Relaxed structures: P-3m1 Ge2Sb2Te5(0001) on Fdd2 Au2O3(110)

4 cells of Ge2Sb2Te5(0001) on 2 of Au2O3(110), with [1-100] along [001]; the film is strained by +4.7% and −2.0% in the plane and −1.0% along its normal. The learned potential PET-MAD placed the film on the substrate, for up to three pairs of terminations. DFT then relaxed up to 6 Å on each side of the interface, with the rest of the substrate held and the rest of the film rigid, and the same atoms of each slab alone.

The interface (48 Au, 16 Ge, 72 O, 16 Sb and 40 Te atoms), relaxed in r2SCAN+rVV10:
192
Lattice="7.6936 0 0 0 8.315 0 0 0 71.68" pbc="T T F"
O 0.167 3.611 7.322
O 4.013 3.611 7.322
Au 0.316 5.36 8.221
Au 4.163 5.36 8.221
O 3.359 1.013 8.463
O 7.206 1.013 8.463
Au 2.754 2.865 8.641
Au 6.601 2.865 8.641
O 2.236 5.011 8.686
O 6.083 5.011 8.686
O 0.481 6.811 9.707
O 4.327 6.811 9.707
Au 0.859 0.483 9.828
Au 4.706 0.483 9.828
O 1.38 2.389 10.089
O 5.227 2.389 10.089
Au 1.891 5.619 10.644
Au 5.737 5.619 10.644
O 2.157 0.024 11.273
O 6.004 0.024 11.273
O 3.134 4.237 11.283
O 6.98 4.237 11.283
Au 1.898 2.879 11.998
Au 5.745 2.879 11.998
O 1.437 6.025 12.546
O 5.284 6.025 12.546
O 0.482 1.623 12.819
O 4.329 1.623 12.819
Au 0.94 7.958 12.759
Au 4.787 7.958 12.759
O 2.405 3.504 13.864
O 6.252 3.504 13.864
Au 2.864 5.484 13.923
Au 6.711 5.484 13.923
O 3.367 7.418 14.16
O 7.214 7.418 14.16
Au 3.825 2.235 14.668
Au 7.672 2.235 14.668
O 1.222 0.893 15.38
O 5.069 0.893 15.38
O 0.26 5.05 15.38
O 4.107 5.05 15.38
Au 3.825 7.865 16.091
Au 7.672 7.865 16.091
O 3.367 2.683 16.599
O 7.214 2.683 16.599
Au 2.864 4.617 16.836
Au 6.711 4.617 16.836
O 2.405 6.597 16.895
O 6.252 6.597 16.895
O 0.482 0.162 17.94
O 4.329 0.162 17.94
Au 0.94 2.143 18
Au 4.787 2.143 18
O 1.444 4.077 18.237
O 5.29 4.077 18.237
Au 1.902 7.209 18.745
Au 5.749 7.209 18.745
O 2.184 1.709 19.456
O 6.031 1.709 19.456
O 3.146 5.867 19.456
O 6.992 5.867 19.456
Au 1.902 4.524 20.167
Au 5.749 4.524 20.167
O 1.444 7.656 20.675
O 5.29 7.656 20.675
Au 0.94 1.275 20.912
Au 4.787 1.275 20.912
O 0.482 3.256 20.972
O 4.329 3.256 20.972
O 2.405 5.136 22.017
O 6.252 5.136 22.017
Au 2.864 7.116 22.077
Au 6.711 7.116 22.077
O 3.367 0.735 22.314
O 7.214 0.735 22.314
Au 3.825 3.868 22.822
Au 7.672 3.868 22.822
O 1.222 2.525 23.533
O 5.069 2.525 23.533
O 0.26 6.683 23.533
O 4.107 6.683 23.533
Au 3.825 1.183 24.244
Au 7.672 1.183 24.244
O 3.367 4.315 24.752
O 7.214 4.315 24.752
Au 2.864 6.249 24.989
Au 6.711 6.249 24.989
O 2.405 8.229 25.048
O 6.252 8.229 25.048
O 0.463 1.807 26.085
O 4.3 1.812 26.064
Au 4.802 3.789 26.085
Au 0.926 3.784 26.197
O 5.313 5.715 26.385
O 1.467 5.709 26.464
Au 1.825 0.528 26.925
Au 5.689 0.508 26.855
O 6.112 3.331 27.437
O 6.975 7.544 27.603
O 2.119 3.346 27.703
O 3.082 7.545 27.701
Au 5.842 6.119 28.306
Au 1.965 6.11 28.423
O 5.132 0.963 28.669
O 1.261 0.996 28.799
Au 4.934 2.883 28.914
O 4.567 4.821 29.135
Au 0.913 2.908 29.166
O 0.649 4.879 29.439
O 6.23 6.66 30.177
Au 3.298 0.234 30.324
Au 6.961 0.238 30.303
O 2.609 6.614 30.265
O 4.016 2.212 30.624
O 7.337 2.265 30.775
Au 3.85 5.205 31.094
Au 0.065 5.769 31.304
Te 5.646 2.191 31.811
O 5.366 4.055 32.045
Te 2.333 0.649 32.908
Te 1.948 4.833 32.888
Te 6.26 6.858 33.263
O 7.204 2.371 33.627
Sb 3.16 6.905 34.574
Sb 0.022 0.668 34.704
Sb 6.905 4.073 34.702
Sb 4.126 3.05 35.148
Te 4.894 0.797 36.716
Te 0.971 2.896 36.945
Te 1.09 7 36.957
Te 4.776 5.056 37.083
Ge 2.394 0.819 38.572
Ge 6.241 2.897 38.572
Ge 2.394 4.976 38.572
Ge 6.241 7.055 38.572
Te 7.505 0.808 40.279
Te 3.659 2.887 40.279
Te 7.505 4.966 40.279
Te 3.659 7.044 40.279
Ge 4.956 0.818 41.985
Ge 1.11 2.897 41.985
Ge 4.956 4.976 41.985
Ge 1.11 7.055 41.985
Te 2.4 0.809 43.626
Te 6.247 2.888 43.626
Te 2.4 4.966 43.626
Te 6.247 7.045 43.626
Sb 7.563 0.814 45.635
Sb 3.716 2.893 45.635
Sb 7.563 4.972 45.635
Sb 3.716 7.051 45.635
Te 5.017 0.809 47.308
Te 1.17 2.887 47.308
Te 5.017 4.966 47.308
Te 1.17 7.045 47.308
Te 2.312 0.809 50.395
Te 6.159 2.887 50.395
Te 2.312 4.966 50.395
Te 6.159 7.045 50.395
Sb 7.469 0.817 52.072
Sb 3.622 2.896 52.072
Sb 7.469 4.975 52.072
Sb 3.622 7.054 52.072
Te 4.924 0.809 54.08
Te 1.078 2.887 54.08
Te 4.924 4.966 54.08
Te 1.078 7.045 54.08
Ge 2.394 0.819 55.722
Ge 6.241 2.897 55.722
Ge 2.394 4.976 55.722
Ge 6.241 7.055 55.722
Te 7.505 0.808 57.429
Te 3.659 2.887 57.429
Te 7.505 4.966 57.429
Te 3.659 7.044 57.429
Ge 4.956 0.818 59.135
Ge 1.11 2.897 59.135
Ge 4.956 4.976 59.135
Ge 1.11 7.055 59.135
Te 2.456 0.81 60.772
Te 6.303 2.889 60.772
Te 2.456 4.967 60.772
Te 6.303 7.046 60.772
Sb 7.669 0.816 62.767
Sb 3.822 2.895 62.767
Sb 7.669 4.974 62.767
Sb 3.822 7.052 62.767
Te 5.136 0.807 64.442
Te 1.289 2.886 64.442
Te 5.136 4.965 64.442
Te 1.289 7.043 64.442

The strained slab of P-3m1 Ge2Sb2Te5(0001) alone (16 Ge, 16 Sb and 40 Te atoms), relaxed in r2SCAN+rVV10:
72
Lattice="7.6936 0 0 0 8.315 0 0 0 44.8" pbc="T T F"
Te 1.923 0.93 6.812
Te 5.768 3.01 6.81
Te 1.92 5.088 6.811
Te 5.768 7.167 6.811
Sb 7.114 0.938 8.486
Sb 3.267 3.016 8.487
Sb 7.112 5.094 8.487
Sb 3.267 7.171 8.487
Te 4.596 0.933 10.48
Te 0.752 3.011 10.48
Te 4.597 5.09 10.48
Te 0.749 7.17 10.479
Ge 2.133 0.942 12.12
Ge 5.979 3.02 12.12
Ge 2.133 5.099 12.12
Ge 5.979 7.178 12.12
Te 7.244 0.931 13.827
Te 3.397 3.01 13.827
Te 7.244 5.089 13.827
Te 3.397 7.168 13.827
Ge 4.695 0.942 15.533
Ge 0.848 3.02 15.533
Ge 4.695 5.099 15.533
Ge 0.848 7.178 15.533
Te 2.138 0.932 17.174
Te 5.985 3.011 17.174
Te 2.138 5.09 17.174
Te 5.985 7.168 17.174
Sb 7.301 0.938 19.183
Sb 3.454 3.016 19.183
Sb 7.301 5.095 19.183
Sb 3.454 7.174 19.183
Te 4.755 0.932 20.856
Te 0.908 3.011 20.856
Te 4.755 5.089 20.856
Te 0.908 7.168 20.856
Te 2.05 0.932 23.944
Te 5.897 3.011 23.944
Te 2.05 5.089 23.944
Te 5.897 7.168 23.944
Sb 7.207 0.941 25.62
Sb 3.36 3.019 25.62
Sb 7.207 5.098 25.62
Sb 3.36 7.177 25.62
Te 4.662 0.932 27.628
Te 0.816 3.011 27.628
Te 4.662 5.089 27.628
Te 0.816 7.168 27.628
Ge 2.133 0.942 29.27
Ge 5.979 3.02 29.27
Ge 2.133 5.099 29.27
Ge 5.979 7.178 29.27
Te 7.244 0.931 30.977
Te 3.397 3.01 30.977
Te 7.244 5.089 30.977
Te 3.397 7.168 30.977
Ge 4.695 0.942 32.683
Ge 0.848 3.02 32.683
Ge 4.695 5.099 32.683
Ge 0.848 7.178 32.683
Te 2.194 0.933 34.32
Te 6.041 3.012 34.32
Te 2.194 5.09 34.32
Te 6.041 7.169 34.32
Sb 7.407 0.939 36.315
Sb 3.561 3.018 36.315
Sb 7.407 5.097 36.315
Sb 3.561 7.176 36.315
Te 4.874 0.93 37.99
Te 1.027 3.009 37.99
Te 4.874 5.088 37.99
Te 1.027 7.167 37.99
